Relaxed surfaces of AlTi4C3 (P63/mmc)

Miller indices refer to the conventional cell with roughly a = 3.1 Å, c = 23.6 Å. A slab's termination, or an adsorbate's site, needn't be the most stable one. Unless it was free, the lattice is the bulk crystal's, which may come from another functional.

A (0001) slab (2 Al, 6 C and 8 Ti atoms), relaxed in r2SCAN with the first 9 atoms held:
16
Lattice="3.0732 0 0 -1.5366 2.6615 0 0 0 35.9824" pbc="T T F"
Ti 1.537 0.887 12.043
C 0 0 13.242
Ti 0 1.774 14.441
C 1.537 0.887 15.789
Ti 0 0 16.848
Al 0 1.774 19.134
Ti 0 0 21.421
C 1.537 0.887 22.479
Ti 0 1.774 23.827
Al 1.537 0.887 7.399
Ti 0 0 9.633
C 0 1.774 10.705
C 0 0 25.028
Ti 1.537 0.887 26.217
C 0 1.774 27.602
Ti 0 0 28.61

A (10-10) slab (8 Al, 24 C and 32 Ti atoms), relaxed in r2SCAN:
64
Lattice="3.0732 0 0 0 23.5686 0 0 0 29.7817" pbc="T T F"
Al 0 17.676 7.843
Ti 1.537 15.377 8.438
Ti 1.537 19.976 8.438
C 0 14.275 9.146
C 0 21.078 9.146
Ti 1.537 13.039 10.183
Al 1.537 17.676 10.2
Ti 1.537 22.314 10.183
C 0 0.007 10.894
C 0 11.778 10.894
Ti 0 15.425 10.961
Ti 0 19.928 10.961
Ti 1.537 1.142 11.85
Ti 1.537 10.642 11.85
C 1.537 14.318 11.847
C 1.537 21.035 11.847
C 0 2.537 12.609
C 0 9.248 12.609
Ti 0 13.029 12.734
Ti 0 22.324 12.734
Al 0 17.676 12.779
Ti 1.537 3.573 13.469
Ti 1.537 8.211 13.469
C 1.537 11.789 13.571
Ti 1.537 15.403 13.624
Ti 1.537 19.95 13.624
C 1.537 23.564 13.571
Ti 0 1.204 14.432
Ti 0 10.581 14.432
Al 0 5.892 14.464
C 0 14.333 14.498
C 0 21.02 14.498
C 1.537 2.548 15.283
C 1.537 9.236 15.283
Al 1.537 17.676 15.318
Ti 1.537 12.988 15.35
Ti 1.537 22.365 15.35
C 0 0.005 16.21
Ti 0 3.619 16.158
Ti 0 8.166 16.158
C 0 11.78 16.21
Ti 0 15.357 16.313
Ti 0 19.996 16.313
Ti 1.537 1.244 17.047
Al 1.537 5.892 17.002
Ti 1.537 10.54 17.047
C 1.537 14.321 17.172
C 1.537 21.032 17.172
C 0 2.533 17.934
C 0 9.251 17.934
Ti 0 12.927 17.932
Ti 0 22.426 17.932
Ti 1.537 3.641 18.821
Ti 1.537 8.143 18.821
C 1.537 11.791 18.887
C 1.537 23.562 18.887
Ti 0 1.255 19.599
Al 0 5.892 19.582
Ti 0 10.529 19.599
C 1.537 2.491 20.636
C 1.537 9.294 20.636
Ti 0 3.592 21.344
Ti 0 8.192 21.344
Al 1.537 5.892 21.939

A (10-11) slab (8 Al, 24 C and 32 Ti atoms), relaxed in r2SCAN with the first 38 atoms held:
64
Lattice="3.0732 0 0 1.5366 23.7184 0 0 0 29.8707" pbc="T T F"
C 3.073 8.383 11.692
Ti 3.073 12.105 12.113
C 1.537 20.192 12.133
Ti 1.537 7.231 12.455
Ti 3.073 0.196 12.554
Al 3.073 16.768 12.639
C 1.537 10.814 12.86
Al 3.073 4.859 13.08
Ti 3.073 21.432 13.166
Ti 1.537 14.397 13.264
C 1.537 1.436 13.586
Ti 3.073 9.523 13.607
Ti 1.537 18.941 13.777
C 3.073 13.245 14.027
C 1.537 22.524 14.182
C 1.537 8.084 14.337
Ti 3.073 2.389 14.587
Ti 1.537 11.806 14.757
C 3.073 19.893 14.778
Ti 3.073 6.932 15.1
Ti 3.073 23.616 15.198
Al 1.537 16.47 15.284
C 3.073 10.515 15.504
Al 1.537 4.561 15.725
Ti 1.537 21.133 15.811
Ti 3.073 14.098 15.909
C 3.073 1.137 16.231
Ti 1.537 9.224 16.251
Ti 3.073 18.642 16.422
C 1.537 12.947 16.672
C 3.073 22.225 16.827
C 3.073 7.785 16.982
Ti 1.537 2.09 17.231
Ti 3.073 11.508 17.402
C 1.537 19.595 17.422
Ti 1.537 6.633 17.744
Ti 1.537 23.317 17.843
C 1.537 10.217 18.149
Al 3.073 17.299 7.792
Ti 1.537 14.924 8.122
Ti 1.537 19.538 8.636
C 3.073 13.743 8.695
C 3.073 20.565 9.46
Ti 1.537 12.389 9.596
Al 1.537 17.035 10.123
C 3.073 11.055 10.184
Ti 3.073 14.693 10.623
Ti 1.537 21.679 10.636
Ti 1.537 9.82 11.04
Ti 3.073 19.21 11.126
C 1.537 13.494 11.383
C 3.073 22.875 11.488
Al 3.073 4.265 18.331
Ti 3.073 20.849 18.38
Ti 3.073 8.891 18.763
C 1.537 0.785 18.851
C 1.537 21.866 19.492
C 1.537 7.551 19.677
Ti 3.073 1.801 19.852
Ti 3.073 6.375 20.271
Ti 3.073 23.037 20.353
Al 1.537 4.031 20.778
C 3.073 0.437 21.576
Ti 1.537 1.511 22.218

A (10-12) slab (8 Al, 24 C and 32 Ti atoms), relaxed in r2SCAN:
64
Lattice="3.0732 0 0 0 24.1622 0 0 0 29.2692" pbc="T T F"
Ti 0 19.22 7.698
C 1.537 20.205 8.456
Al 0 16.659 8.897
Ti 1.537 14.332 9.104
C 0 13.103 9.56
Ti 0 21.205 9.771
Ti 1.537 18.723 10.074
Ti 1.537 11.666 10.292
C 0 10.281 10.714
C 1.537 22.286 10.703
C 0 19.628 11.164
Al 1.537 16.191 11.323
Ti 1.537 8.973 11.411
Ti 0 13.816 11.583
C 0 7.459 11.865
Ti 0 23.213 11.868
C 1.537 12.546 12.191
Ti 1.537 20.707 12.282
Ti 1.537 6.272 12.494
Ti 0 18.211 12.695
Ti 0 11.104 12.784
C 1.537 0.238 12.873
Al 0 3.859 13.043
C 1.537 9.725 13.34
C 0 21.765 13.34
C 1.537 19.092 13.758
Ti 0 1.143 13.881
Ti 0 8.37 13.932
Al 0 15.649 13.914
Ti 1.537 13.22 14.147
Ti 1.537 22.794 14.413
C 1.537 6.892 14.484
C 0 11.994 14.785
Ti 0 20.254 14.856
Ti 0 5.665 15.122
Ti 1.537 10.515 15.337
Al 1.537 3.237 15.355
Ti 1.537 17.743 15.388
C 0 23.956 15.512
C 0 9.16 15.929
C 1.537 21.283 15.929
Al 1.537 15.026 16.226
C 0 18.648 16.396
Ti 1.537 7.781 16.485
Ti 1.537 0.675 16.574
Ti 0 12.613 16.775
Ti 0 22.341 16.988
C 0 6.339 17.078
C 1.537 11.427 17.404
Ti 1.537 19.835 17.401
Ti 1.537 5.07 17.686
Al 0 2.694 17.946
Ti 0 9.913 17.858
C 1.537 23.419 18.105
C 1.537 8.604 18.555
C 0 20.761 18.566
Ti 0 7.219 18.978
Ti 0 0.162 19.195
Ti 1.537 21.842 19.498
C 1.537 5.782 19.709
Ti 0 4.553 20.165
Al 1.537 2.226 20.373
C 0 22.842 20.813
Ti 1.537 23.827 21.571
